Relaxed point defects in CdIn4Sb4S (R3m)

Each is one defect in a periodic cell, named by the atoms that it adds and removes. Nearby atoms may have rearranged, and its site needn't be the most stable one. Unless it was free, the lattice is the bulk crystal's, which may come from another functional.

One S vacancy (Cd7In28S6Sb28, charge +2), relaxed in r2SCAN:
69
Lattice="-9.1424 -7.9175 0 2.2856 -11.8763 0 0 -2.6392 18.4558" pbc="T T T"
S -0.047 -13.297 0.778
S -4.439 -13.107 0.786
S -6.831 -9.403 0.793
S -2.421 -9.182 0.789
S -4.464 -5.288 0.773
S -0.039 -5.192 0.779
In -4.502 -13.165 3.307
In 0.025 -13.24 3.298
In -6.881 -9.297 3.314
In -2.345 -9.162 3.313
In -0.071 -5.264 3.301
In -4.557 -5.213 3.292
In -6.869 -17.142 3.843
Sb -6.849 -14.424 4.222
Sb -0.085 -10.594 4.218
Sb -6.788 -6.646 4.22
Sb -2.264 -14.504 4.292
Sb -4.563 -10.555 4.272
Sb -2.311 -6.574 4.296
Sb 0.002 -2.66 4.299
In -4.56 -18.472 7.106
In -6.864 -14.469 7.108
In -2.299 -14.51 7.139
In -0.029 -10.563 7.102
In -4.575 -10.544 7.116
In -2.288 -6.573 7.146
In -0.013 -2.62 7.147
Sb -4.587 -15.837 8.047
Sb 0.012 -7.924 8.027
Sb -6.856 -19.777 8.052
Sb -6.853 -11.853 8.079
Sb -2.295 -11.882 8.077
Sb -4.563 -7.921 8.067
Sb -2.288 -3.945 8.083
In -6.861 -19.78 10.903
In -4.594 -15.829 10.897
In -6.85 -11.856 10.918
In -2.279 -11.885 10.918
In -4.593 -7.907 10.905
In 0.012 -7.931 10.873
In -2.28 -3.938 10.916
Sb -2.282 -17.145 11.821
Sb -2.285 -9.237 11.809
Sb 0.013 -5.298 11.811
Sb -6.852 -17.165 11.878
Sb -4.566 -13.203 11.855
Sb 0.02 -13.194 11.883
Sb -6.863 -9.231 11.878
In -2.297 -17.188 14.64
In -2.257 -9.221 14.629
In -0.026 -5.271 14.626
In -6.862 -17.109 14.717
In -4.566 -13.198 14.687
In -0.039 -13.223 14.72
In -6.818 -9.266 14.716
Sb -4.581 -18.494 15.64
Sb -2.297 -14.565 15.647
Sb -6.867 -14.49 15.644
Sb -4.519 -10.565 15.638
Sb 0.014 -10.575 15.639
Sb -2.278 -6.607 15.633
Sb 0.007 -2.651 15.639
Cd -3.848 -18.076 18.245
Cd -0.706 -10.138 18.249
Cd -0.001 -3.496 18.248
Cd -6.763 -14.604 18.399
Cd -2.256 -14.404 18.402
Cd -4.678 -10.601 18.395
Cd -2.28 -6.609 18.413

One S vacancy (Cd7In28S6Sb28, charge -2), relaxed in r2SCAN:
69
Lattice="-9.1424 -7.9175 0 2.2856 -11.8763 0 0 -2.6392 18.4558" pbc="T T T"
Cd -2.391 -11.809 0.035
Cd -4.575 -7.945 0.035
Cd -6.803 -11.925 0.061
Cd -2.27 -4.04 0.069
Cd -0.045 -7.966 0.337
Cd -4.521 -15.974 0.356
S -0.067 -13.316 0.809
S -4.553 -13.108 0.834
S -6.844 -9.351 0.838
S -2.417 -9.251 0.829
S -4.427 -5.38 0.823
S 0.011 -5.164 0.823
In -6.873 -16.527 1.894
In -4.646 -13.106 3.369
In -0.017 -13.05 3.364
In -2.192 -9.265 3.368
In -6.876 -9.079 3.402
In -4.643 -5.323 3.363
In 0.028 -5.213 3.361
Sb -4.871 -18.248 4.039
Sb 0.324 -10.345 3.996
Sb -6.861 -14.611 4.142
Sb -2.295 -14.48 4.205
Sb -4.566 -10.466 4.276
Sb -2.279 -6.588 4.254
Sb -0.014 -2.582 4.281
In 0.042 -10.566 6.848
In -4.594 -18.485 6.879
In -6.851 -14.563 7.009
In -2.306 -14.509 7.043
In -4.564 -10.55 7.099
In -2.269 -6.604 7.087
In -0.003 -2.618 7.107
Sb -6.845 -19.769 8.04
Sb -4.56 -15.887 8.028
Sb -6.848 -11.918 8.023
Sb -2.226 -11.867 7.998
Sb 0.019 -7.982 8.027
Sb -4.595 -7.902 8.027
Sb -2.293 -3.96 8.062
In -2.255 -11.866 10.85
In -6.854 -19.762 10.88
In -4.582 -15.841 10.875
In -6.851 -11.872 10.876
In 0.005 -7.955 10.871
In -4.596 -7.9 10.875
In -2.299 -3.932 10.907
Sb -4.544 -13.199 11.843
Sb 0.004 -5.306 11.828
Sb -6.844 -17.16 11.942
Sb -2.287 -17.154 11.899
Sb 0.025 -13.18 11.913
Sb -6.865 -9.24 11.898
Sb -2.293 -9.245 11.875
In -4.579 -13.213 14.704
In -2.254 -9.253 14.742
In -0.012 -5.298 14.669
In -6.85 -17.203 14.818
In -2.323 -17.19 14.757
In -0.032 -13.132 14.787
In -6.828 -9.18 14.771
Sb -6.86 -14.528 15.702
Sb -2.284 -14.54 15.698
Sb -4.558 -10.584 15.69
Sb -2.281 -6.612 15.708
Sb 0.005 -2.655 15.662
Sb -4.552 -18.483 15.901
Sb -0.002 -10.55 15.887
Cd -0.028 -3.467 18.313

One S vacancy (Cd7In28S6Sb28, charge -1, atomic moments summing to 0.5 μB), relaxed in r2SCAN:
69
Lattice="-9.1424 -7.9175 0 2.2856 -11.8763 0 0 -2.6392 18.4558" pbc="T T T"
Cd -6.803 -11.959 0.041
Cd -2.381 -11.815 0.027
Cd -4.562 -7.942 0.026
Cd -2.284 -4.064 0.06
Cd -4.524 -15.877 0.272
Cd -0.035 -7.907 0.258
S -0.056 -13.344 0.792
S -4.549 -13.146 0.841
S -6.833 -9.381 0.822
S -2.366 -9.242 0.822
S -4.496 -5.354 0.81
S 0.011 -5.218 0.83
In -6.862 -16.68 2.116
In -0.007 -13.068 3.333
In -4.646 -13.101 3.383
In -2.215 -9.245 3.362
In -6.883 -9.09 3.369
In -4.629 -5.287 3.353
In 0.029 -5.212 3.373
Sb -4.835 -18.257 4.029
Sb 0.287 -10.358 3.987
Sb -6.86 -14.596 4.182
Sb -2.29 -14.46 4.216
Sb -4.577 -10.457 4.278
Sb -2.284 -6.575 4.255
Sb -0.013 -2.577 4.282
In -4.619 -18.438 6.901
In 0.064 -10.523 6.862
In -6.857 -14.532 7.039
In -2.297 -14.486 7.054
In -4.57 -10.526 7.108
In -2.283 -6.583 7.093
In -0.012 -2.611 7.114
Sb -6.848 -19.759 8.039
Sb -4.559 -15.85 8.039
Sb -6.851 -11.891 8.037
Sb -2.217 -11.834 7.98
Sb 0.01 -7.95 8.032
Sb -4.613 -7.876 8.021
Sb -2.299 -3.947 8.079
In -2.25 -11.862 10.84
In -6.858 -19.768 10.887
In -4.577 -15.845 10.888
In -6.854 -11.873 10.885
In -0.001 -7.954 10.877
In -4.597 -7.899 10.881
In -2.307 -3.942 10.927
Sb -4.539 -13.198 11.831
Sb 0.003 -5.309 11.827
Sb -6.847 -17.162 11.927
Sb -2.293 -17.165 11.923
Sb 0.019 -13.184 11.912
Sb -6.864 -9.241 11.896
Sb -2.293 -9.249 11.876
In -4.573 -13.218 14.686
In -2.255 -9.267 14.745
In -0.004 -5.307 14.662
In -6.856 -17.189 14.792
In -2.311 -17.207 14.785
In -0.027 -13.174 14.78
In -6.827 -9.211 14.762
Sb -2.29 -14.551 15.699
Sb -6.853 -14.531 15.692
Sb -4.552 -10.596 15.689
Sb -2.263 -6.631 15.708
Sb 0.012 -2.674 15.661
Sb -4.578 -18.501 15.867
Sb 0.018 -10.578 15.852
Cd -0.018 -3.487 18.303

One Sb vacancy (Cd7In28S7Sb27, charge -3), relaxed in r2SCAN:
69
Lattice="-9.1424 -7.9175 0 2.2856 -11.8763 0 0 -2.6392 18.4558" pbc="T T T"
Cd -4.566 -15.845 0.019
Cd -6.855 -11.875 0.016
Cd 0.002 -7.941 0.035
Cd -2.303 -3.966 0.011
S -0.028 -13.195 0.749
S -6.834 -9.225 0.737
S -6.846 -17.17 0.816
S -4.569 -13.195 0.794
S -2.281 -9.249 0.803
S -4.575 -5.297 0.81
S 0.003 -5.288 0.779
In -4.588 -13.185 3.346
In -0.015 -13.145 3.29
In -6.877 -9.161 3.271
In -0.004 -5.272 3.322
In -6.873 -17.232 3.369
In -2.263 -9.277 3.363
In -4.653 -5.295 3.365
Sb 0.002 -2.614 4.198
Sb -6.868 -14.547 4.279
Sb -2.286 -14.528 4.295
Sb -4.604 -10.544 4.287
Sb -2.293 -6.603 4.262
Sb -0.001 -10.593 4.444
Sb -6.887 -6.633 4.474
In 0.038 -1.794 7.01
In -2.135 -6.558 7.132
In -2.337 -14.701 7.198
In -6.906 -14.503 7.174
In -4.577 -10.547 7.19
In -5.038 -19.094 7.522
In 0.442 -11.171 7.46
Sb -4.703 -16.116 8.016
Sb -2.303 -11.984 8.025
Sb -7.04 -11.729 7.974
Sb 0.042 -8.193 8.004
Sb -4.52 -7.845 8.033
Sb -2.035 -3.776 7.965
In -6.841 -19.545 10.179
In -6.872 -11.762 10.824
In 0.047 -7.897 10.845
In -2.267 -3.853 10.816
In -4.639 -15.825 10.856
In -2.257 -11.925 10.859
In -4.556 -7.93 10.874
Sb 0.185 -13.073 11.722
Sb -6.979 -9.101 11.741
Sb -2.261 -17.113 11.788
Sb -4.597 -13.171 11.812
Sb -2.247 -9.257 11.827
Sb 0.007 -5.25 11.811
Sb -6.857 -17.205 11.876
In -2.273 -17.123 14.635
In 0.032 -13.157 14.578
In -6.866 -9.204 14.594
In -6.853 -17.144 14.705
In -4.577 -13.185 14.653
In -2.27 -9.236 14.662
In 0.001 -5.266 14.655
Sb -2.25 -14.486 15.621
Sb -4.573 -10.545 15.634
Sb 0.012 -2.627 15.642
Sb -4.54 -18.469 15.67
Sb -6.849 -14.507 15.675
Sb 0.016 -10.566 15.693
Sb -2.278 -6.599 15.662
Cd -2.293 -14.502 18.433
Cd 2.284 -14.507 18.445
Cd -4.558 -10.558 18.441

One Sb vacancy (Cd7In28S7Sb27, charge -1), relaxed in r2SCAN:
69
Lattice="-9.1424 -7.9175 0 2.2856 -11.8763 0 0 -2.6392 18.4558" pbc="T T T"
Cd -2.258 -11.899 0.029
Cd -9.057 -7.916 0.047
Cd -6.86 -12.016 0.106
Cd -4.531 -7.962 0.055
Cd 0.101 -7.872 0.11
Cd -2.218 -4.013 0.118
S -4.529 -13.288 0.732
S -6.749 -17.124 0.752
S 0.077 -13.192 0.78
S -6.823 -9.275 0.792
S -2.256 -9.304 0.81
S -4.488 -5.316 0.816
S 0.214 -5.427 1.196
In -6.45 -16.549 3.226
In -4.906 -13.806 3.22
In 0.125 -13.043 3.299
In -2.301 -9.477 3.348
In -6.836 -9.272 3.323
In -4.41 -5.239 3.365
In 0.362 -5.581 3.896
Sb -2.24 -14.405 4.179
Sb -4.679 -10.921 4.152
Sb 0.313 -10.299 4.16
Sb -6.78 -6.556 4.205
Sb -2.239 -6.781 4.263
Sb 0.017 -2.713 4.254
In -7.278 -14.297 6.526
In -4.645 -18.361 7.041
In -2.378 -14.485 7.021
In -4.682 -10.573 6.999
In -0.049 -10.466 7
In -2.396 -6.615 7.089
In -0.066 -2.535 7.082
Sb -4.845 -15.651 7.78
Sb -6.92 -19.709 8.044
Sb -6.958 -11.883 8.01
Sb -2.325 -11.829 7.984
Sb -4.69 -7.928 8.013
Sb -0.052 -7.863 8.037
Sb -2.355 -3.939 8.005
In -4.672 -15.762 10.703
In -2.312 -11.84 10.843
In -6.901 -19.759 10.881
In -6.903 -11.886 10.859
In -4.613 -7.909 10.858
In -0.024 -7.879 10.881
In -2.324 -3.932 10.85
Sb -2.354 -17.122 11.765
Sb -4.591 -13.184 11.842
Sb -6.891 -9.247 11.828
Sb -6.867 -17.125 11.853
Sb -0.027 -13.179 11.866
Sb -2.307 -9.217 11.862
Sb -0.041 -5.26 11.889
In -6.856 -17.136 14.716
In -2.273 -17.149 14.652
In -4.582 -13.209 14.716
In -0.009 -13.171 14.73
In -6.853 -9.259 14.673
In -2.279 -9.236 14.726
In 0.002 -5.264 14.746
Sb -4.538 -18.498 15.611
Sb -6.857 -14.524 15.746
Sb -2.276 -14.538 15.68
Sb -4.56 -10.573 15.697
Sb 0.016 -10.549 15.744
Sb -2.263 -6.608 15.74
Sb 0.01 -2.626 15.702
Cd -4.49 -18.501 18.39

One Sb vacancy (Cd7In28S7Sb27, charge +2, atomic moments summing to 0.5 μB), loosely relaxed in r2SCAN:
69
Lattice="-9.1424 -7.9175 0 2.2856 -11.8763 0 0 -2.6392 18.4558" pbc="T T T"
Cd -4.611 -15.882 0.101
Cd 2.231 -11.911 0.104
Cd -2.308 -11.799 0.09
Cd -4.523 -7.921 0.105
Cd 0.062 -7.925 0.119
Cd -2.32 -3.899 0.095
Cd -6.858 -11.865 0.729
S -6.851 -17.185 0.785
S -4.609 -13.184 0.755
S -0.035 -13.18 0.772
S -6.849 -9.266 0.77
S -2.265 -9.214 0.777
S -4.572 -5.28 0.756
S 0.032 -5.253 0.767
In -6.875 -17.145 3.311
In -4.566 -13.198 3.306
In -0.009 -13.183 3.299
In -6.865 -9.218 3.314
In -2.297 -9.236 3.303
In -4.584 -5.276 3.276
In -0.021 -5.283 3.313
Sb -6.856 -14.515 4.243
Sb -2.278 -14.529 4.218
Sb -4.575 -10.566 4.234
Sb -0.006 -10.559 4.234
Sb -6.86 -6.591 4.229
Sb -2.298 -6.606 4.227
Sb -0.002 -2.644 4.221
In -4.57 -18.471 7.063
In -6.859 -14.514 7.085
In -2.292 -14.516 7.053
In -4.575 -10.56 7.072
In -0.006 -10.548 7.062
In -2.284 -6.587 7.061
In -0.004 -2.638 7.054
Sb -6.855 -19.801 8
Sb -4.562 -15.844 8.023
Sb -6.856 -11.88 8.031
Sb -2.274 -11.89 8.012
Sb -4.56 -7.923 8
Sb -0.001 -7.922 8.026
Sb -2.282 -3.957 8.009
In -6.893 -19.79 10.818
In -4.512 -15.869 10.848
In -2.262 -11.9 10.833
In -4.569 -7.908 10.821
In -2.271 -3.924 10.835
In -6.863 -11.812 10.861
In -0.066 -7.938 10.854
Sb -2.231 -17.168 11.825
Sb -6.856 -17.132 11.762
Sb -4.584 -13.219 11.77
Sb -2.317 -9.275 11.827
Sb -6.861 -9.191 11.812
Sb 0.026 -5.295 11.793
Sb 0.015 -13.2 11.884
In -6.864 -17.729 14.469
In -4.081 -12.936 14.485
In -0.457 -5.028 14.523
In -2.28 -17.17 14.643
In -2.32 -9.267 14.65
In -6.841 -9.211 14.623
In 0.044 -13.177 14.735
Sb -4.53 -18.468 15.739
Sb -2.225 -14.567 15.731
Sb -9.068 -10.521 15.746
Sb -4.613 -10.533 15.741
Sb -2.317 -6.672 15.738
Sb -0.045 -10.531 15.758

One Sb vacancy (Cd7In28S7Sb27, charge -2, atomic moments summing to 0.5 μB), relaxed in r2SCAN:
69
Lattice="-9.1424 -7.9175 0 2.2856 -11.8763 0 0 -2.6392 18.4558" pbc="T T T"
Cd -4.578 -15.852 0.005
Cd -6.855 -11.896 0.001
Cd -2.286 -11.865 0.004
Cd -0.008 -7.931 0.039
Cd -2.286 -3.944 0.013
S -6.831 -9.244 0.719
S -6.866 -17.175 0.809
S -4.568 -13.212 0.791
S -0.007 -13.182 0.79
S -2.268 -9.253 0.831
S -4.573 -5.294 0.781
S 0.004 -5.271 0.792
In -6.852 -9.2 3.243
In -4.572 -13.208 3.335
In 0.013 -13.138 3.332
In -4.601 -5.287 3.322
In 0.014 -5.268 3.332
In -6.897 -17.239 3.356
In -2.22 -9.303 3.393
Sb -2.274 -6.611 4.246
Sb 0.03 -2.612 4.241
Sb -6.856 -14.563 4.263
Sb -2.265 -14.539 4.284
Sb -4.576 -10.563 4.272
Sb -6.859 -6.631 4.339
Sb 0.044 -10.612 4.549
In -6.897 -14.548 7.139
In -8.919 -9.833 7.068
In -2.154 -6.501 7.1
In -4.955 -19.085 7.229
In -2.326 -14.721 7.171
In -4.491 -10.54 7.162
In 0.49 -11.074 7.642
Sb -4.699 -16.162 7.991
Sb -2.259 -12.014 8.041
Sb -6.909 -11.793 7.987
Sb 0.005 -8.123 8.019
Sb -4.52 -7.832 8.009
Sb -2.012 -3.737 7.978
In -7.044 -19.595 10.341
In -4.642 -15.835 10.829
In -6.878 -11.772 10.831
In -4.584 -7.901 10.848
In -0.003 -7.844 10.848
In -2.295 -3.86 10.825
In -2.319 -11.899 10.872
Sb -7.012 -9.09 11.674
Sb -6.9 -17.162 11.842
Sb -2.284 -17.11 11.795
Sb -4.624 -13.189 11.819
Sb 0.056 -13.111 11.809
Sb -2.283 -9.232 11.823
Sb -0.011 -5.217 11.828
In -2.288 -17.113 14.649
In -6.897 -9.188 14.559
In -6.871 -17.15 14.683
In -4.588 -13.181 14.662
In 0.007 -13.156 14.655
In -2.291 -9.219 14.664
In -0.008 -5.254 14.671
Sb -4.597 -10.533 15.61
Sb -4.559 -18.467 15.652
Sb -6.858 -14.514 15.66
Sb -2.277 -14.488 15.655
Sb -0.005 -10.545 15.696
Sb -2.288 -6.585 15.664
Sb 0.011 -2.617 15.65
Cd -4.56 -10.559 18.426
Cd -6.855 -22.421 18.453

One Sb vacancy (Cd7In28S7Sb27, charge -4, atomic moments summing to 0.5 μB), relaxed in r2SCAN:
69
Lattice="-9.1424 -7.9175 0 2.2856 -11.8763 0 0 -2.6392 18.4558" pbc="T T T"
Cd -6.855 -19.789 0.001
Cd -4.568 -15.845 0.013
Cd -6.857 -11.884 0.009
Cd -0.001 -7.94 0.019
Cd -2.295 -3.966 0.005
S -6.851 -17.166 0.789
S -4.575 -13.201 0.796
S -0.013 -13.204 0.761
S -2.285 -9.251 0.784
S -6.844 -9.242 0.757
S -4.564 -5.288 0.787
S 0.003 -5.292 0.782
In -6.876 -17.227 3.349
In 0.012 -13.164 3.313
In -6.909 -9.195 3.307
In -0.004 -5.254 3.336
In -4.589 -13.198 3.358
In -2.267 -9.28 3.351
In -4.64 -5.307 3.353
Sb -6.872 -14.556 4.294
Sb -2.276 -14.535 4.29
Sb -4.603 -10.552 4.294
Sb -2.29 -6.612 4.273
Sb -0.005 -2.634 4.322
Sb 0 -10.588 4.414
Sb -6.883 -6.628 4.425
In -2.324 -14.57 7.206
In -6.898 -14.517 7.206
In -4.553 -10.548 7.21
In -2.243 -6.578 7.166
In 0.03 -1.861 7.246
In -5.211 -18.962 7.438
In 0.652 -11.037 7.422
Sb -4.631 -16.037 8.011
Sb -2.17 -11.853 7.987
Sb -6.987 -11.781 7.985
Sb -0.003 -8.131 8.002
Sb -4.655 -7.834 7.995
Sb -2.116 -3.835 7.982
In -6.849 -19.687 10.128
In -4.641 -15.821 10.844
In -2.237 -11.915 10.823
In -6.853 -11.774 10.826
In -4.572 -7.937 10.834
In 0.061 -7.892 10.835
In -2.296 -3.872 10.823
Sb -6.853 -17.267 11.81
Sb -2.279 -17.134 11.796
Sb -4.574 -13.17 11.812
Sb 0.168 -13.097 11.751
Sb -2.249 -9.247 11.807
Sb -6.969 -9.119 11.758
Sb 0.01 -5.246 11.81
In -6.85 -17.145 14.641
In -2.278 -17.138 14.636
In 0.018 -13.172 14.592
In -6.858 -9.214 14.597
In -2.269 -9.235 14.643
In 0.01 -5.258 14.648
In -4.564 -13.18 14.652
Sb -2.256 -14.505 15.644
Sb -4.565 -10.543 15.648
Sb -4.552 -18.474 15.665
Sb -6.841 -14.515 15.662
Sb 0.023 -10.561 15.673
Sb -2.269 -6.598 15.657
Sb 0.014 -2.625 15.653
Cd -2.291 -14.511 18.453
Cd -4.57 -10.557 18.454

One In vacancy (Cd7In27S7Sb28, charge -3), loosely relaxed in r2SCAN:
69
Lattice="-9.1424 -7.9175 0 2.2856 -11.8763 0 0 -2.6392 18.4558" pbc="T T T"
Cd -6.86 -19.636 0.096
Cd -4.708 -15.904 0.098
Cd -6.856 -11.856 0.092
Cd -2.297 -11.888 0.09
Cd 0.123 -7.984 0.102
Cd -4.564 -7.924 0.097
Cd -2.287 -3.96 0.116
S -4.594 -13.196 0.814
S -0.004 -13.187 0.81
S -2.275 -9.263 0.814
S -6.851 -9.212 0.818
S -4.577 -5.294 0.812
S 0.021 -5.279 0.813
S -6.862 -17.15 0.864
In -4.75 -13.254 3.386
In -0.004 -13.047 3.378
In -2.162 -9.348 3.385
In -6.859 -9.063 3.39
In -4.682 -5.335 3.382
In 0.123 -5.347 3.386
Sb -4.904 -18.252 4.091
Sb -6.867 -14.947 4.083
Sb 0.375 -10.361 4.068
Sb -2.286 -14.489 4.192
Sb -4.585 -10.56 4.207
Sb -2.291 -6.634 4.192
Sb 0.008 -2.656 4.204
In -4.573 -18.462 6.888
In -6.86 -14.499 6.872
In -0.005 -10.547 6.864
In -2.315 -14.512 7.025
In -4.58 -10.555 7.037
In -2.265 -6.616 7.025
In 0.001 -2.608 7.034
Sb -6.855 -19.76 7.998
Sb -4.596 -15.847 8.003
Sb -6.859 -11.905 8.006
Sb -2.254 -11.864 7.993
Sb -4.587 -7.907 7.995
Sb 0.042 -7.939 7.998
Sb -2.284 -3.965 8.01
In -6.859 -19.783 10.833
In -4.578 -15.829 10.838
In -6.861 -11.884 10.845
In -2.276 -11.861 10.835
In -4.589 -7.911 10.837
In 0.003 -7.917 10.833
In -2.292 -3.954 10.851
Sb -6.849 -17.159 11.871
Sb -2.285 -17.16 11.866
Sb -4.554 -13.197 11.851
Sb 0.009 -13.196 11.862
Sb -6.858 -9.25 11.856
Sb -2.283 -9.232 11.854
Sb 0.002 -5.29 11.865
In -6.86 -17.155 14.733
In -2.287 -17.154 14.73
In -4.57 -13.191 14.716
In 0.006 -13.183 14.728
In -6.869 -9.231 14.724
In -2.295 -9.232 14.723
In -0.008 -5.277 14.728
Sb -4.561 -18.479 15.73
Sb -6.848 -14.516 15.722
Sb -2.277 -14.521 15.72
Sb -4.569 -10.564 15.725
Sb -0.003 -10.555 15.73
Sb -2.281 -6.606 15.743
Sb 0.006 -2.653 15.728

One In vacancy (Cd7In27S7Sb28, charge -2, atomic moments summing to 0.5 μB), loosely relaxed in r2SCAN:
69
Lattice="-9.1424 -7.9175 0 2.2856 -11.8763 0 0 -2.6392 18.4558" pbc="T T T"
Cd -6.858 -19.611 0.073
Cd -4.724 -15.927 0.071
Cd -2.305 -11.885 0.069
Cd -6.858 -11.848 0.077
Cd 0.133 -8.002 0.078
Cd -4.559 -7.926 0.083
Cd -2.293 -3.962 0.098
S -4.604 -13.208 0.797
S -0.004 -13.177 0.796
S -2.277 -9.274 0.809
S -6.848 -9.201 0.809
S -4.579 -5.298 0.804
S 0.018 -5.279 0.8
S -6.867 -17.146 0.896
In -4.698 -13.288 3.338
In 0.047 -13.046 3.333
In 0.053 -5.372 3.343
In -2.168 -9.359 3.36
In -6.846 -9.052 3.356
In -4.694 -5.33 3.354
Sb -4.93 -18.22 4.104
Sb -6.898 -14.913 4.127
Sb 0.384 -10.308 4.096
Sb -2.256 -14.474 4.201
Sb -4.602 -10.578 4.21
Sb -2.334 -6.647 4.204
Sb 0.036 -2.655 4.217
In -4.565 -18.462 6.895
In -6.865 -14.537 6.935
In 0.012 -10.534 6.898
In -2.305 -14.509 7.036
In -4.574 -10.56 7.043
In -2.267 -6.617 7.037
In -0.002 -2.608 7.049
Sb -6.844 -19.759 8.009
Sb -4.578 -15.854 8.019
Sb -6.859 -11.911 7.996
Sb -2.248 -11.861 7.99
Sb -4.589 -7.911 7.998
Sb 0.025 -7.939 8.036
Sb -2.283 -3.969 8.017
In -6.858 -19.784 10.849
In -6.86 -11.892 10.847
In -2.271 -11.854 10.84
In -4.591 -7.913 10.845
In -4.575 -15.831 10.857
In -0.001 -7.915 10.871
In -2.292 -3.954 10.862
Sb -4.549 -13.195 11.845
Sb -6.848 -17.159 11.877
Sb -2.283 -17.164 11.868
Sb 0.007 -13.196 11.862
Sb -6.858 -9.256 11.852
Sb -2.289 -9.232 11.863
Sb 0.002 -5.283 11.872
In -6.858 -17.156 14.738
In -2.285 -17.154 14.732
In -4.569 -13.186 14.711
In 0.002 -13.182 14.727
In -6.867 -9.235 14.72
In -2.299 -9.23 14.729
In -0.004 -5.274 14.736
Sb -4.56 -18.484 15.717
Sb -6.845 -14.515 15.715
Sb -2.28 -14.522 15.709
Sb -4.57 -10.565 15.72
Sb -0.005 -10.554 15.721
Sb -2.278 -6.603 15.736
Sb 0.005 -2.646 15.72

One interstitial S atom (Cd7In28S8Sb28, charge -2), loosely relaxed in r2SCAN:
71
Lattice="-9.1424 -7.9175 0 2.2856 -11.8763 0 0 -2.6392 18.4558" pbc="T T T"
Cd -6.513 -19.411 0.021
Cd -7.337 -11.798 0.007
Cd -4.42 -8.385 0.025
S -2.26 -14.488 0.749
S -6.736 -16.879 0.768
S -5.206 -12.921 0.774
S 0.614 -12.807 0.788
S -2.099 -9.463 0.767
S -6.854 -9.26 0.752
S -4.589 -5.968 0.766
S -0.297 -5.311 0.764
In -4.701 -13.137 3.168
In 0.104 -13.122 3.175
In -4.583 -5.398 3.161
In -6.863 -17.093 3.269
In -2.247 -9.272 3.271
In -6.867 -9.238 3.261
In -0.065 -5.295 3.268
Sb -2.287 -14.515 3.835
Sb -4.56 -10.549 4.233
Sb -6.885 -6.604 4.23
Sb 0.01 -2.669 4.241
Sb -6.895 -14.491 4.279
Sb 0.041 -10.55 4.284
Sb -2.303 -6.644 4.263
In -2.299 -14.509 6.724
In -4.601 -18.456 7.062
In -6.874 -14.533 7.106
In -4.556 -10.552 7.072
In -0.019 -10.546 7.115
In -2.286 -6.588 7.091
In -0.005 -2.662 7.077
Sb -6.853 -19.812 8.05
Sb -4.513 -15.81 7.98
Sb -2.284 -11.957 7.995
Sb -4.582 -7.916 8.032
Sb -2.345 -3.927 7.979
Sb -6.843 -11.886 8.057
Sb -0.011 -7.919 8.098
In -4.559 -15.834 10.823
In -2.297 -11.901 10.843
In -2.306 -3.931 10.82
In -6.842 -19.789 10.887
In -6.856 -11.88 10.902
In -4.567 -7.904 10.869
In -0.013 -7.901 10.934
Sb -6.835 -17.147 11.835
Sb -2.272 -17.149 11.835
Sb 0.013 -13.193 11.836
Sb -2.292 -9.273 11.838
Sb -4.563 -13.23 11.859
Sb -6.828 -9.241 11.864
Sb -0.029 -5.25 11.858
In -6.843 -17.138 14.691
In -2.281 -17.142 14.69
In -4.585 -13.213 14.715
In 0.011 -13.192 14.688
In -6.83 -9.238 14.714
In -2.298 -9.25 14.689
In -0.017 -5.241 14.718
Sb 0.016 -10.557 15.648
Sb -4.559 -18.47 15.658
Sb -6.895 -14.512 15.673
Sb -2.258 -14.514 15.663
Sb -4.548 -10.607 15.689
Sb -2.285 -6.623 15.656
Sb 0.035 -2.603 15.688
Cd -4.558 -17.959 18.411
Cd -1.748 -14.735 18.406
Cd 0.015 -10.543 18.448
Cd -2.763 -6.894 18.403

One interstitial Sb atom (Cd7In28S7Sb29, charge +1), relaxed in r2SCAN:
71
Lattice="-9.1424 -7.9175 0 2.2856 -11.8763 0 0 -2.6392 18.4558" pbc="T T T"
Cd -4.567 -14.638 0.5
S -7.264 -17.434 0.706
S -4.177 -5.553 0.731
S -0.061 -13.321 0.776
S -6.931 -9.176 0.78
S -2.231 -9.207 0.835
S 0.098 -5.276 0.782
S -4.521 -12.301 1.005
In -6.932 -17.193 3.211
In -4.533 -5.327 3.224
In -0.036 -13.213 3.299
In -6.915 -9.22 3.296
In 0.001 -5.256 3.305
In -2.288 -9.209 3.357
In -4.581 -12.994 3.505
Sb -6.84 -14.542 4.15
Sb -2.326 -14.556 4.176
Sb -6.872 -6.569 4.163
Sb -0.025 -10.59 4.264
Sb -2.254 -6.584 4.287
Sb -0.026 -2.643 4.263
Sb -4.6 -10.396 4.404
In -4.59 -18.485 7.027
In -6.853 -14.573 7.019
In -2.308 -14.566 7.043
In -0.017 -10.591 7.105
In -2.275 -6.616 7.124
In -0.023 -2.663 7.113
In -4.586 -10.518 7.224
Sb -6.849 -19.82 8.041
Sb -4.575 -15.88 8.047
Sb -6.865 -11.946 8.003
Sb -2.293 -11.937 8.032
Sb 0.023 -7.962 8.052
Sb -4.584 -7.879 8.094
Sb -2.305 -3.987 8.073
In -6.855 -11.973 10.833
In -6.85 -19.837 10.883
In -4.568 -15.901 10.897
In -2.284 -11.947 10.872
In 0.037 -7.997 10.9
In -4.567 -7.919 10.925
In -2.312 -4.017 10.922
Sb -4.562 -13.269 11.838
Sb 0.017 -13.252 11.845
Sb -6.84 -9.336 11.767
Sb -2.276 -9.306 11.807
Sb 0.008 -5.355 11.813
Sb -6.819 -17.236 11.919
Sb -2.299 -17.205 11.963
In -6.857 -9.427 14.573
In -2.291 -9.34 14.636
In 0.024 -5.377 14.634
In -4.561 -13.292 14.674
In 0.018 -13.32 14.675
In -6.908 -17.252 14.779
In -2.24 -17.255 14.826
Sb -4.557 -10.669 15.636
Sb -2.213 -6.726 15.648
Sb 0.017 -2.77 15.649
Sb -4.579 -18.706 15.669
Sb -6.833 -14.605 15.67
Sb -2.273 -14.6 15.69
Sb -0.039 -10.687 15.656
Sb -4.62 -19.865 18.373
Cd -6.993 -14.296 18.422
Cd -2.073 -14.337 18.44
Cd -4.472 -10.731 18.416
Cd -0.128 -10.497 18.421
Cd -2.115 -6.692 18.417
Cd -0.167 -2.862 18.427
